Relaxed structures from a DFT study of interstitial H in amorphous In-Ga-Zn oxide (In:Ga:Zn = 2:1:3)

They can include metastable forms and reference structures, such as a clean host or a free molecule. Learned potentials proposed many of the starting structures, and made any amorphous part.

A periodic cell (Ga12HIn24O90Zn36, charge +1), relaxed in r2SCAN:
163
Lattice="12.7144 0 0 0 12.7144 0 0 0 12.7144" pbc="T T T"
O 1.718 3.263 0.127
O 9.544 3.494 0.127
Zn 10.161 11.004 0.134
O 12.123 11.218 0.366
O 9.073 0.001 0.599
Zn 7.649 9.186 0.607
O 11.839 1.483 0.673
Zn 12.636 9.27 0.668
Zn 9.896 1.811 0.932
O 5.72 0.26 1.114
In 3.44 4.185 1.09
O 2.299 5.981 1.099
Zn 10.094 7.467 1.066
O 1.774 9.241 1.129
Zn 5.186 11.149 1.087
O 1.925 0.47 1.232
Zn 4.564 7.379 1.205
O 9.574 9.419 1.231
Ga 0.128 12.686 1.248
Zn 0.2 2.984 1.374
O 11.777 4.607 1.396
In 7.112 5.84 1.49
Ga 0.437 5.997 1.521
O 6.497 7.855 1.451
O 12.035 7.578 1.559
O 5.046 5.471 1.854
O 7.108 10.627 1.863
O 9.037 6.107 2.138
In 7.53 0.012 2.161
O 4.246 10.458 2.639
Zn 2.496 1.4 2.921
O 9.813 2.302 2.855
O 3.622 3.237 2.934
O 6.927 1.854 3.035
In 10.455 4.542 3.016
In 2.535 9.261 3.02
O 12.284 12.448 2.987
O 0.98 2.683 3.104
O 4.294 7.855 3.153
In 6.039 9.186 3.208
In 9.141 10.118 3.287
O 0.611 5.628 3.39
Zn 10.67 0.662 3.493
Ga 4.868 6.12 3.621
Zn 11.945 7.982 3.553
O 9.031 12.209 3.602
Zn 5.144 2.268 3.924
O 7.922 8.569 3.85
O 3.925 0.783 4.017
Ga 8.267 2.633 3.951
In 2.142 4.37 3.959
O 1.042 8.361 4.058
O 6.575 6.007 4.226
O 10.761 6.442 4.164
O 8.723 4.402 4.349
O 10.811 9.399 4.295
In 8.623 6.704 4.385
O 2.147 10.805 4.599
O 6.135 10.786 4.565
In 4.15 11.567 4.551
Zn 12.684 2.478 4.761
O 3.671 5.519 4.821
O 11.283 3.711 4.855
In 0.331 11.919 4.854
O 1.168 1.09 5.34
O 11.169 0.337 5.424
In 12.273 5.63 5.433
O 5.976 3.046 5.49
O 8.689 1.934 5.631
O 1.126 4.169 5.816
Zn 6.34 4.872 5.939
In 9.114 12.559 5.94
In 1.442 9.026 5.987
O 8.638 10.554 5.955
Zn 3.838 6.846 6.211
In 9.606 3.89 6.329
In 10.198 9.213 6.28
O 12.548 10.493 6.291
Ga 6.732 10.786 6.3
O 9.025 7.431 6.435
O 3.513 8.71 6.357
O 0.266 7.271 6.507
Zn 6.88 1.836 6.592
O 4.615 11.299 6.61
O 7.085 12.573 6.886
Ga 1.79 1.55 6.977
O 5.543 6.328 7.066
Zn 11.472 1.12 7.156
O 7.919 4.879 7.187
O 11.092 5.147 7.218
O 3.03 2.863 7.347
Ga 2.035 4.393 7.393
O 6.391 9.33 7.445
O 2.813 6.025 7.712
In 7.276 7.36 7.748
Ga 4.54 9.428 7.758
O 10.4 2.704 7.92
O 2.158 12.713 7.903
O 9.911 0.052 7.962
O 0.255 1.895 8.024
Ga 3.906 12.254 7.993
Zn 10.189 6.495 8.143
Ga 12.54 10.347 8.131
O 1.246 9.184 8.228
O 10.799 9.657 8.255
O 7.603 2.043 8.526
In 0.822 6.946 8.477
Zn 11.869 3.749 8.656
Zn 6.678 0.281 8.828
Zn 7.298 4.027 8.838
O 0.851 4.729 8.811
O 4.821 0.872 8.881
Ga 9.338 1.606 8.906
O 4.112 10.773 9.05
Zn 4.016 2.666 9.059
In 4.476 6.06 9.055
O 8.923 7.544 9.189
O 4.212 8.238 9.239
Zn 1.003 0.651 9.414
O 5.378 4.043 9.371
O 12.394 11.645 9.396
O 11.646 7.037 9.464
Zn 10.405 11.753 9.556
O 6.346 6.805 9.717
Zn 2.493 9.145 9.764
O 2.388 2.334 10.168
O 8.656 4.557 10.154
In 10.448 8.679 10.17
O 7.272 12.031 10.322
H 4.467 0.758 10.389
O 1.707 7.418 10.351
O 10 0.961 10.527
O 11.971 3.436 10.706
Zn 7.685 10.301 10.68
In 1.38 4.126 10.835
O 3.404 5.128 10.863
In 8.065 6.481 10.874
Zn 5.444 8.329 10.909
O 9.677 10.547 10.92
Zn 4.105 11.292 10.872
O 2.234 10.527 11.121
Zn 12.67 7.342 11.213
Zn 0.364 11.077 11.24
O 0.627 0.467 11.295
Zn 5.222 4.368 11.326
O 4.284 0.49 11.366
Zn 11.706 1.604 11.364
Zn 8.337 0.402 11.528
O 7.373 8.649 11.47
O 12.098 9.14 11.46
O 7.118 1.903 11.694
Zn 8.021 3.574 11.703
Zn 2.559 6.572 11.894
In 10.935 4.806 12.02
O 9.915 6.726 11.959
In 2.379 1.383 12.08
O 0.23 5.686 12.088
O 6.83 5.186 12.236
O 4.054 7.747 12.178
O 4.953 10.212 12.171
Ga 5.579 1.445 12.497
O 4.559 2.959 12.556
Zn 3.105 9.484 12.554

A periodic cell (Ga12HIn24O90Zn36, charge +1), relaxed in HSE06:
163
Lattice="12.7144 0 0 0 12.7144 0 0 0 12.7144" pbc="T T T"
O 1.729 3.265 0.122
O 9.569 3.453 0.088
Zn 10.17 10.993 0.114
O 12.13 11.219 0.36
Zn 7.655 9.179 0.61
O 9.075 12.711 0.586
O 11.857 1.479 0.667
Zn 12.639 9.262 0.671
Zn 9.917 1.799 0.946
O 5.764 0.258 1.082
In 3.443 4.186 1.099
O 2.29 5.958 1.118
Zn 10.101 7.447 1.067
O 1.772 9.256 1.146
Zn 5.205 11.153 1.068
O 1.919 0.486 1.212
Zn 4.576 7.38 1.221
O 9.583 9.413 1.226
Ga 0.132 12.681 1.247
Zn 0.21 2.984 1.373
O 11.767 4.6 1.424
In 7.117 5.85 1.466
Ga 0.429 5.994 1.536
O 6.507 7.851 1.457
O 12.033 7.574 1.579
O 5.066 5.477 1.866
O 7.111 10.624 1.856
O 9.02 6.094 2.153
In 7.548 12.711 2.15
O 4.264 10.45 2.615
Zn 2.509 1.425 2.898
O 9.844 2.277 2.862
O 3.622 3.272 2.944
O 6.954 1.821 3.044
In 10.461 4.551 3.044
In 2.546 9.278 3.02
O 12.305 12.44 2.986
O 1.004 2.712 3.1
O 4.316 7.869 3.163
In 6.052 9.196 3.204
In 9.162 10.095 3.263
O 0.6 5.639 3.406
Zn 10.671 0.616 3.511
Ga 4.886 6.135 3.626
Zn 11.954 7.976 3.583
O 9.034 12.166 3.587
O 7.935 8.57 3.836
Zn 5.157 2.27 3.923
Ga 8.3 2.603 3.939
O 3.94 0.782 3.971
In 2.148 4.409 3.959
O 1.052 8.393 4.06
O 10.744 6.437 4.193
O 8.728 4.375 4.335
O 6.573 6.017 4.266
O 10.785 9.377 4.337
In 8.602 6.694 4.378
O 2.183 10.824 4.549
In 4.161 11.581 4.52
O 6.115 10.77 4.567
Zn 0.003 2.512 4.75
O 3.667 5.556 4.81
In 0.378 11.932 4.838
O 11.286 3.713 4.865
O 1.164 1.101 5.346
O 11.163 0.294 5.428
O 5.953 3.041 5.504
In 12.264 5.622 5.451
O 8.702 1.909 5.622
O 1.136 4.178 5.811
Zn 6.349 4.865 5.948
In 1.454 9.009 5.989
O 8.589 10.563 5.989
In 9.108 12.542 5.953
Zn 3.844 6.838 6.241
In 9.605 3.876 6.321
In 10.079 9.175 6.272
O 12.671 10.531 6.281
Ga 6.682 10.812 6.309
O 8.944 7.411 6.437
O 3.503 8.708 6.39
O 0.336 7.223 6.5
Zn 6.894 1.841 6.582
O 4.617 11.336 6.584
O 7.079 12.584 6.889
Ga 1.784 1.56 6.978
Zn 11.462 1.112 7.138
O 5.551 6.328 7.097
O 7.927 4.824 7.172
O 11.072 5.148 7.215
O 3.015 2.87 7.353
Ga 2.034 4.403 7.395
O 6.364 9.351 7.464
O 2.829 6.013 7.741
In 7.238 7.398 7.772
Ga 4.521 9.42 7.786
O 2.171 0.017 7.898
O 10.404 2.701 7.908
O 9.903 0.056 7.959
O 0.246 1.882 8.016
Ga 3.912 12.264 7.978
Ga 12.54 10.339 8.092
Zn 10.146 6.451 8.177
O 1.218 9.15 8.239
O 10.813 9.626 8.172
O 7.607 2.044 8.524
In 0.81 6.937 8.483
Zn 11.875 3.735 8.659
Zn 6.674 0.296 8.835
Zn 7.287 4.026 8.835
O 0.849 4.73 8.811
O 4.812 0.869 8.893
Ga 9.338 1.612 8.889
O 4.098 10.783 9.03
Zn 4.014 2.666 9.054
In 4.482 6.066 9.075
O 8.916 7.573 9.191
O 4.199 8.24 9.267
Zn 0.993 0.629 9.392
O 5.368 4.056 9.379
O 12.385 11.608 9.383
O 11.629 7.04 9.453
Zn 10.417 11.803 9.572
O 6.345 6.827 9.73
Zn 2.459 9.114 9.772
O 8.637 4.586 10.137
In 10.477 8.715 10.099
O 2.388 2.356 10.18
O 7.3 12.038 10.31
H 4.444 0.767 10.407
O 1.673 7.392 10.365
O 10.003 0.974 10.512
O 11.982 3.452 10.713
Zn 7.711 10.304 10.657
In 1.387 4.135 10.836
O 3.402 5.139 10.877
In 8.07 6.496 10.87
Zn 5.43 8.348 10.943
O 9.696 10.541 10.887
Zn 4.07 11.301 10.856
O 2.219 10.511 11.112
Zn 12.629 7.314 11.208
Zn 0.355 11.068 11.232
O 0.62 0.467 11.267
Zn 5.222 4.371 11.332
O 4.26 0.506 11.376
Zn 11.707 1.621 11.363
Zn 8.329 0.431 11.525
O 7.37 8.667 11.471
O 12.067 9.118 11.469
O 7.104 1.926 11.676
Zn 8.036 3.59 11.694
Zn 2.556 6.575 11.91
In 10.946 4.79 12.048
O 9.899 6.666 11.987
In 2.349 1.39 12.065
O 0.222 5.678 12.114
O 4.93 10.228 12.15
O 6.843 5.198 12.233
O 4.037 7.76 12.209
Ga 5.578 1.459 12.492
O 4.582 2.982 12.583
Zn 3.093 9.5 12.562

A periodic cell (Ga12HIn24O90Zn36, charge +1), relaxed in r2SCAN:
163
Lattice="12.7144 0 0 0 12.7144 0 0 0 12.7144" pbc="T T T"
O 1.735 3.239 0.1
Zn 10.166 11.029 0.132
O 9.501 3.529 0.172
O 12.139 11.215 0.335
O 9.108 0.023 0.605
Zn 7.696 9.185 0.579
Zn 12.633 9.258 0.64
O 11.827 1.506 0.658
Zn 9.887 1.849 0.985
O 1.79 9.278 1.04
Zn 5.234 11.163 0.969
O 5.762 0.268 1.073
In 3.468 4.181 1.077
O 2.312 5.964 1.105
Zn 10.088 7.478 1.088
Zn 4.577 7.388 1.164
O 9.608 9.433 1.229
Ga 0.094 12.695 1.246
O 1.881 0.481 1.27
Zn 0.228 2.975 1.371
O 11.772 4.587 1.438
In 7.12 5.84 1.428
O 6.513 7.856 1.401
Ga 0.439 5.983 1.518
O 12.045 7.573 1.534
O 7.123 10.632 1.787
O 5.071 5.485 1.864
In 7.536 0.026 2.147
O 9.025 6.09 2.129
O 4.258 10.484 2.547
Zn 2.481 1.39 2.928
O 9.705 2.341 2.905
O 3.612 3.22 2.919
In 2.538 9.283 2.942
O 6.894 1.841 3.017
In 10.386 4.479 3.029
O 12.201 12.468 2.971
O 0.974 2.69 3.123
O 4.307 7.887 3.109
In 6.064 9.212 3.132
In 9.165 10.15 3.295
O 0.624 5.646 3.388
Zn 10.616 0.736 3.517
Zn 11.962 7.96 3.528
Ga 4.882 6.167 3.619
O 9.019 12.23 3.597
O 7.944 8.582 3.792
Zn 5.132 2.253 3.856
In 2.151 4.385 3.937
O 1.065 8.365 4.003
O 3.859 0.826 4.145
Ga 8.059 2.681 4.112
O 10.753 6.435 4.136
O 6.556 6.075 4.303
O 10.862 9.41 4.253
O 8.693 4.433 4.409
In 8.618 6.717 4.367
In 4.163 11.561 4.45
O 2.136 10.82 4.518
O 6.187 10.836 4.464
Zn 12.695 2.489 4.781
O 3.677 5.527 4.801
In 0.29 11.886 4.796
O 11.268 3.701 4.887
O 6.191 3.031 5.345
O 11.168 0.353 5.425
O 1.126 1.047 5.37
In 12.256 5.614 5.399
O 8.676 1.947 5.72
O 1.119 4.156 5.79
Zn 6.36 4.87 5.942
In 1.46 9.012 5.937
O 8.698 10.553 5.873
In 9.101 12.586 5.962
Zn 3.823 6.822 6.225
In 10.258 9.236 6.236
Ga 6.782 10.738 6.205
O 12.561 10.476 6.273
In 9.584 3.867 6.361
O 9.021 7.481 6.412
O 3.499 8.679 6.356
O 0.25 7.259 6.467
O 4.599 11.181 6.484
Zn 6.663 1.756 6.705
Ga 2.009 1.455 6.875
O 7.121 12.487 6.88
Zn 11.47 1.176 7.122
O 5.498 6.267 7.093
O 7.918 4.923 7.228
O 11.012 5.225 7.203
O 3.061 2.872 7.318
O 6.401 9.265 7.304
Ga 2.024 4.367 7.37
O 2.767 6.003 7.735
In 7.239 7.335 7.724
Ga 4.571 9.48 7.707
Ga 4.168 12.307 7.848
O 2.376 12.696 7.906
O 9.977 0.077 7.971
O 0.406 1.718 8.011
O 10.539 2.752 7.981
Zn 10.114 6.655 8.006
Ga 12.555 10.305 8.117
O 5.114 1.128 8.18
O 1.253 9.138 8.2
O 10.848 9.559 8.237
H 0.372 2.607 8.407
In 0.803 6.919 8.436
O 7.685 2.047 8.553
O 0.773 4.583 8.759
Zn 6.738 0.266 8.876
Ga 9.413 1.637 8.915
Zn 7.305 4.007 8.856
Zn 11.491 4.261 8.898
O 4.564 10.946 9.001
Zn 4.07 2.547 9.094
In 4.46 6.064 9.072
O 8.895 7.598 9.179
O 4.206 8.319 9.2
O 5.382 4.025 9.369
O 12.458 11.632 9.356
Zn 1.247 0.465 9.451
O 11.628 6.898 9.458
Zn 10.47 11.798 9.592
O 6.32 6.845 9.705
Zn 2.477 9.082 9.75
O 2.384 2.315 10.109
O 8.711 4.569 10.143
In 10.461 8.641 10.184
O 1.704 7.352 10.312
O 7.355 12.056 10.346
O 10.057 0.971 10.536
O 11.918 3.507 10.727
Zn 7.735 10.313 10.666
In 1.391 4.102 10.816
O 3.39 5.122 10.846
In 8.058 6.5 10.842
Zn 4.152 11.458 10.783
Zn 5.436 8.428 10.891
O 9.736 10.543 10.905
O 2.276 10.568 10.967
Zn 12.678 7.299 11.196
Zn 0.392 11.059 11.229
O 0.649 0.469 11.28
Zn 5.228 4.343 11.305
O 4.212 0.534 11.411
Zn 11.75 1.628 11.354
O 7.398 8.665 11.446
O 12.149 9.114 11.407
Zn 8.374 0.46 11.553
O 7.113 1.916 11.652
Zn 8.022 3.577 11.684
Zn 2.566 6.564 11.901
O 9.914 6.767 11.958
In 2.426 1.351 12.086
In 10.914 4.835 12.112
O 0.236 5.677 12.125
O 4.039 7.77 12.147
O 4.951 10.233 12.051
O 6.842 5.208 12.181
Ga 5.537 1.4 12.389
Zn 3.122 9.557 12.466
O 4.635 3.005 12.584

A periodic cell (Ga12HIn24O90Zn36, charge +1), relaxed in HSE06:
163
Lattice="12.7144 0 0 0 12.7144 0 0 0 12.7144" pbc="T T T"
O 1.747 3.237 0.09
O 9.524 3.49 0.139
Zn 10.173 11.018 0.112
O 12.143 11.213 0.334
O 9.108 0.017 0.59
Zn 7.686 9.183 0.577
Zn 12.64 9.248 0.643
O 11.841 1.501 0.656
O 5.806 0.271 1.047
Zn 9.905 1.837 0.997
Zn 5.239 11.177 0.976
In 3.47 4.178 1.082
O 2.304 5.937 1.115
Zn 10.094 7.459 1.083
O 1.789 9.284 1.064
Zn 4.586 7.389 1.18
O 9.608 9.426 1.219
Ga 0.098 12.69 1.247
O 1.873 0.497 1.252
Zn 0.241 2.972 1.366
In 7.121 5.851 1.419
O 6.52 7.855 1.414
O 11.767 4.578 1.46
Ga 0.432 5.98 1.528
O 12.042 7.57 1.554
O 7.129 10.629 1.796
O 5.083 5.493 1.87
In 7.555 0.014 2.136
O 9.012 6.075 2.141
O 4.271 10.478 2.542
Zn 2.5 1.412 2.905
O 9.733 2.327 2.912
O 3.62 3.255 2.928
In 2.547 9.299 2.95
O 6.923 1.813 3.024
O 12.225 12.464 2.975
O 1.004 2.718 3.114
In 10.395 4.48 3.051
O 4.325 7.901 3.121
In 6.074 9.218 3.136
In 9.178 10.128 3.261
O 0.619 5.657 3.399
Zn 10.617 0.698 3.537
Ga 4.896 6.178 3.62
Zn 11.968 7.959 3.553
O 9.025 12.19 3.581
O 7.955 8.582 3.793
Zn 5.151 2.257 3.852
In 2.162 4.421 3.934
O 1.069 8.4 4.01
O 3.883 0.82 4.095
Ga 8.093 2.658 4.099
O 10.743 6.429 4.161
O 6.563 6.077 4.312
O 10.826 9.388 4.292
O 8.701 4.414 4.4
In 8.607 6.707 4.355
In 4.174 11.57 4.435
O 2.168 10.842 4.478
O 6.167 10.817 4.474
Zn 0.02 2.524 4.765
O 3.676 5.562 4.791
In 0.336 11.903 4.787
O 11.277 3.704 4.894
O 6.196 3.028 5.344
O 11.166 0.317 5.431
O 1.128 1.061 5.373
In 12.254 5.61 5.41
O 8.7 1.931 5.707
O 1.133 4.169 5.781
Zn 6.387 4.871 5.941
In 1.467 8.998 5.943
O 8.649 10.568 5.915
In 9.098 12.574 5.971
Zn 3.829 6.822 6.249
In 10.14 9.205 6.228
Ga 6.734 10.766 6.22
O 12.675 10.513 6.261
In 9.586 3.856 6.352
O 8.956 7.458 6.42
O 3.488 8.685 6.388
O 0.318 7.214 6.462
O 4.609 11.205 6.478
Zn 6.679 1.762 6.696
Ga 2 1.466 6.88
O 7.114 12.508 6.874
Zn 11.459 1.174 7.109
O 5.514 6.273 7.106
O 7.935 4.884 7.216
O 11 5.224 7.198
O 3.044 2.88 7.321
O 6.381 9.293 7.338
Ga 2.021 4.379 7.369
In 7.204 7.374 7.748
Ga 4.552 9.48 7.733
O 2.785 5.993 7.757
Ga 4.159 12.31 7.847
O 2.374 12.708 7.895
O 9.966 0.087 7.967
O 0.398 1.715 8.006
O 10.541 2.751 7.973
Zn 10.061 6.616 8.012
Ga 12.554 10.302 8.076
O 5.098 1.12 8.201
O 1.226 9.113 8.212
O 10.852 9.551 8.162
H 0.373 2.593 8.412
In 0.801 6.915 8.442
O 7.688 2.054 8.543
O 0.775 4.593 8.76
Zn 6.739 0.29 8.877
Ga 9.411 1.646 8.904
Zn 7.298 4.014 8.853
Zn 11.503 4.251 8.887
O 4.497 10.942 8.999
Zn 4.063 2.556 9.089
In 4.469 6.062 9.08
O 8.89 7.622 9.186
O 4.2 8.309 9.22
O 12.447 11.599 9.344
Zn 1.221 0.437 9.427
O 5.374 4.038 9.374
O 11.614 6.92 9.437
Zn 10.474 11.833 9.593
O 6.326 6.846 9.71
Zn 2.455 9.062 9.757
O 2.377 2.329 10.113
O 8.692 4.588 10.134
In 10.489 8.674 10.111
O 1.673 7.337 10.326
O 7.364 12.054 10.331
O 10.053 0.983 10.523
Zn 7.757 10.31 10.638
O 11.929 3.52 10.729
In 1.399 4.104 10.816
O 3.388 5.13 10.85
In 8.068 6.506 10.842
Zn 4.132 11.459 10.794
Zn 5.423 8.43 10.915
O 9.749 10.538 10.87
O 2.261 10.55 10.976
Zn 12.639 7.273 11.187
Zn 0.382 11.046 11.225
O 0.639 0.466 11.254
Zn 5.233 4.352 11.31
O 4.19 0.537 11.442
Zn 11.746 1.64 11.354
O 7.388 8.676 11.444
O 12.116 9.094 11.418
Zn 8.356 0.477 11.546
O 7.094 1.932 11.627
Zn 8.028 3.587 11.684
Zn 2.564 6.563 11.909
O 9.902 6.704 11.982
In 2.399 1.35 12.066
In 10.924 4.815 12.134
O 0.225 5.67 12.146
O 4.934 10.244 12.061
O 6.856 5.222 12.187
O 4.025 7.777 12.173
Ga 5.53 1.413 12.387
Zn 3.111 9.563 12.479
O 4.657 3.027 12.604

A periodic cell (Ga12HIn24O90Zn36, charge +1), relaxed in r2SCAN:
163
Lattice="12.7144 0 0 0 12.7144 0 0 0 12.7144" pbc="T T T"
O 1.731 3.293 0.098
Zn 10.191 11.033 0.147
O 12.168 11.24 0.352
O 11.892 1.468 0.486
O 9.112 0.026 0.588
Zn 7.761 9.189 0.631
Zn 12.604 9.286 0.698
Zn 5.246 11.175 0.945
O 5.817 0.274 1.032
Zn 9.925 1.799 1.046
O 1.777 9.293 1.048
In 3.442 4.209 1.109
Zn 4.618 7.415 1.138
O 2.308 5.997 1.168
Zn 10.078 7.48 1.172
O 1.906 0.563 1.284
Zn 0.202 2.976 1.323
O 9.654 9.459 1.295
Ga 0.148 12.694 1.279
O 11.716 4.581 1.387
O 6.553 7.828 1.369
In 7.115 5.812 1.5
Ga 0.417 5.99 1.512
O 12.036 7.593 1.574
O 5.051 5.489 1.821
O 7.09 10.642 1.76
O 9.046 6.013 2.139
In 7.559 12.711 2.155
O 4.28 10.468 2.519
O 9.774 2.377 2.868
In 2.554 9.261 2.942
Zn 2.447 1.455 2.985
O 6.93 1.854 2.966
O 3.572 3.285 2.968
O 12.22 12.531 2.979
O 0.92 2.748 3.104
In 10.456 4.49 3.101
O 4.342 7.888 3.083
In 6.088 9.217 3.104
O 0.495 5.655 3.381
In 9.292 10.102 3.426
Zn 10.624 0.774 3.559
Ga 4.845 6.154 3.588
Zn 12.066 7.864 3.599
O 9.06 12.201 3.595
O 7.979 8.55 3.692
Zn 5.132 2.259 3.794
In 2.075 4.472 3.947
O 3.919 0.802 4.014
O 1.183 8.261 4.072
Ga 7.97 2.704 4.174
O 6.548 5.981 4.191
O 10.73 6.413 4.194
O 8.705 4.404 4.442
In 8.586 6.685 4.374
O 10.968 9.309 4.369
O 2.114 10.841 4.406
In 4.152 11.551 4.421
O 6.159 10.765 4.516
Zn 12.694 2.514 4.799
O 3.65 5.564 4.798
In 0.356 11.971 4.806
O 11.261 3.698 4.965
O 1.206 1.138 5.345
O 6.212 3.011 5.301
O 11.194 0.358 5.428
In 12.142 5.635 5.573
O 8.647 1.881 5.705
O 1.095 4.287 5.83
O 8.805 10.457 5.81
Zn 6.35 4.863 5.925
In 9.127 12.528 5.925
In 1.457 9.05 5.968
Zn 3.858 6.871 6.211
Ga 6.93 10.628 6.168
O 8.879 7.437 6.345
O 3.495 8.709 6.347
In 10.293 8.984 6.329
O 0.004 10.608 6.319
In 9.561 3.823 6.398
O 0.023 7.398 6.533
O 4.355 11.2 6.465
Zn 6.614 1.701 6.702
O 7.125 12.385 6.848
Ga 1.819 1.589 6.993
O 5.521 6.265 7.08
Zn 11.486 1.072 7.186
O 7.883 4.852 7.232
O 3.024 2.936 7.336
O 6.407 9.266 7.301
Ga 2.06 4.466 7.386
O 11.003 5.11 7.367
O 2.78 6.12 7.721
In 7.28 7.31 7.736
Ga 4.579 9.582 7.659
Ga 4.005 12.374 7.791
O 9.936 12.664 7.936
O 2.253 0.09 7.988
O 0.263 1.899 8.032
O 10.389 2.625 7.967
O 5.059 1.148 8.058
Ga 12.587 10.408 8.133
O 1.216 9.151 8.241
O 10.882 9.626 8.243
O 7.546 1.989 8.546
In 0.69 6.959 8.476
Zn 11.917 3.69 8.617
Zn 6.551 0.065 8.799
Ga 9.248 1.476 8.806
Zn 7.251 3.965 8.839
O 0.859 4.758 8.793
Zn 10.007 5.941 8.763
O 4.709 11.114 8.951
Zn 4.068 2.559 9.05
In 4.441 6.121 9.075
O 8.907 7.534 9.21
O 4.233 8.434 9.171
O 5.364 4.044 9.397
O 12.441 11.696 9.422
Zn 1.078 0.756 9.46
Zn 10.456 11.758 9.604
O 6.276 6.893 9.731
O 11.598 6.899 9.657
Zn 2.486 9.075 9.731
O 8.728 4.761 10.035
O 2.397 2.344 10.146
In 10.466 8.667 10.126
O 1.721 7.363 10.321
O 7.322 12.071 10.331
O 9.929 0.903 10.454
O 11.998 3.601 10.671
Zn 7.717 10.344 10.705
Zn 4.145 11.484 10.733
In 1.43 4.146 10.804
O 3.416 5.164 10.886
In 7.961 6.62 10.943
Zn 5.399 8.52 10.877
O 9.715 10.524 10.931
O 2.311 10.562 10.944
Zn 0.42 10.974 11.208
Zn 5.218 4.339 11.334
Zn 0.028 7.395 11.268
O 0.878 0.363 11.366
O 4.292 0.564 11.361
Zn 11.062 2.106 11.387
O 12.129 9.168 11.437
O 7.377 8.703 11.49
Zn 8.302 0.459 11.561
Zn 8.099 3.647 11.579
O 7.154 2.008 11.674
H 0.139 0.818 11.815
Zn 2.564 6.59 11.948
In 10.982 4.979 12.046
O 9.834 6.764 12.049
O 4.938 10.268 12.017
In 2.601 1.46 12.143
O 4.029 7.808 12.146
O 6.896 5.15 12.217
O 0.282 5.756 12.184
Ga 5.593 1.423 12.374
O 9.772 3.263 12.458
Zn 3.114 9.592 12.477
O 4.565 2.967 12.596

A periodic cell (Ga12HIn24O90Zn36, charge +1), relaxed in HSE06:
163
Lattice="12.7144 0 0 0 12.7144 0 0 0 12.7144" pbc="T T T"
O 1.745 3.289 0.083
Zn 10.19 11.023 0.13
O 12.164 11.242 0.352
O 11.905 1.467 0.475
O 9.112 0.03 0.571
Zn 7.745 9.185 0.623
Zn 12.605 9.282 0.707
Zn 5.262 11.185 0.937
O 5.855 0.277 1.013
Zn 9.944 1.794 1.051
In 3.447 4.207 1.109
O 1.769 9.292 1.077
O 2.301 5.967 1.186
Zn 4.6 7.413 1.167
Zn 10.078 7.47 1.167
O 1.898 0.574 1.27
Zn 0.217 2.978 1.316
O 9.642 9.455 1.283
Ga 0.147 12.693 1.278
O 11.719 4.579 1.424
O 6.538 7.835 1.372
In 7.111 5.836 1.483
Ga 0.411 6.002 1.543
O 12.023 7.598 1.602
O 5.06 5.498 1.833
O 7.103 10.645 1.758
In 7.574 12.711 2.143
O 9.024 6.013 2.154
O 4.288 10.467 2.5
O 9.8 2.364 2.872
Zn 2.463 1.472 2.965
O 6.953 1.843 2.965
O 3.588 3.318 2.969
In 2.551 9.304 2.956
O 12.245 12.538 2.984
O 0.958 2.78 3.089
In 10.443 4.487 3.112
O 4.344 7.907 3.108
In 6.084 9.231 3.097
O 0.519 5.683 3.409
In 9.246 10.103 3.392
Zn 10.626 0.745 3.582
Ga 4.859 6.172 3.595
Zn 12.021 7.898 3.629
O 9.058 12.184 3.573
O 7.965 8.546 3.683
Zn 5.151 2.274 3.782
In 2.099 4.502 3.942
O 3.934 0.821 3.992
O 1.127 8.371 4.064
Ga 7.988 2.691 4.171
O 6.553 5.988 4.205
O 10.721 6.406 4.217
O 8.711 4.393 4.434
In 8.58 6.687 4.363
O 10.873 9.312 4.41
O 2.168 10.898 4.374
In 4.176 11.581 4.391
O 6.166 10.802 4.466
Zn 0.027 2.553 4.778
O 3.649 5.605 4.795
In 0.39 11.967 4.796
O 11.273 3.7 4.954
O 1.19 1.135 5.342
O 6.228 3.009 5.296
O 11.182 0.288 5.436
In 12.162 5.614 5.558
O 8.68 1.874 5.689
O 1.118 4.25 5.813
O 8.676 10.498 5.829
Zn 6.391 4.873 5.921
In 9.107 12.522 5.932
In 1.453 8.992 5.996
Zn 3.871 6.871 6.249
Ga 6.768 10.723 6.192
O 8.807 7.434 6.343
In 10.098 9.047 6.323
O 0.105 10.614 6.309
In 9.58 3.821 6.382
O 3.483 8.721 6.394
O 4.53 11.232 6.438
O 0.225 7.262 6.524
Zn 6.62 1.713 6.69
O 7.121 12.45 6.866
Ga 1.823 1.581 6.977
O 5.547 6.272 7.093
Zn 11.492 1.058 7.159
O 7.909 4.811 7.215
O 3.024 2.92 7.334
O 6.385 9.303 7.34
Ga 2.071 4.454 7.371
O 11.009 5.114 7.352
O 2.826 6.073 7.747
Ga 4.559 9.541 7.718
In 7.246 7.359 7.757
Ga 4.031 12.351 7.776
O 2.28 0.08 7.941
O 10.416 2.626 7.938
O 9.925 12.675 7.933
O 0.271 1.871 8.022
O 5.058 1.126 8.103
Ga 12.58 10.389 8.097
O 10.869 9.621 8.17
O 1.177 9.114 8.264
O 7.572 2.011 8.541
In 0.709 6.922 8.5
Zn 11.932 3.685 8.609
Zn 9.994 5.945 8.746
Zn 6.61 0.18 8.838
Ga 9.274 1.502 8.787
Zn 7.255 3.989 8.838
O 0.88 4.734 8.79
Zn 4.062 2.557 9.045
O 4.522 11.032 8.951
In 4.464 6.097 9.089
O 8.908 7.559 9.205
O 4.22 8.368 9.209
Zn 1.105 0.727 9.433
O 5.364 4.044 9.404
O 12.437 11.659 9.403
O 11.589 6.919 9.626
Zn 10.468 11.795 9.602
O 6.296 6.876 9.733
Zn 2.468 9.047 9.741
O 8.721 4.77 10.03
O 2.396 2.327 10.148
In 10.485 8.695 10.062
O 1.69 7.34 10.343
O 9.924 0.926 10.441
O 7.277 12.066 10.352
O 12.009 3.617 10.677
Zn 7.734 10.339 10.675
In 1.443 4.125 10.796
Zn 4.108 11.47 10.755
O 3.411 5.151 10.896
In 7.982 6.623 10.934
Zn 5.384 8.498 10.916
O 9.716 10.526 10.889
O 2.284 10.523 10.968
Zn 0.404 10.953 11.202
O 0.876 0.349 11.344
Zn 5.225 4.335 11.342
Zn 12.698 7.377 11.26
O 4.272 0.549 11.398
Zn 11.072 2.114 11.387
O 12.087 9.155 11.448
Zn 8.291 0.476 11.55
O 7.372 8.702 11.479
O 7.134 2.024 11.644
Zn 8.109 3.659 11.595
H 0.142 0.795 11.799
Zn 2.551 6.572 11.957
O 4.92 10.259 12.026
In 2.582 1.451 12.136
In 10.999 4.961 12.087
O 9.824 6.705 12.072
O 6.908 5.164 12.219
O 0.266 5.765 12.219
O 4.007 7.796 12.176
Ga 5.588 1.428 12.371
O 9.783 3.259 12.461
Zn 3.099 9.578 12.495
O 4.575 2.974 12.61
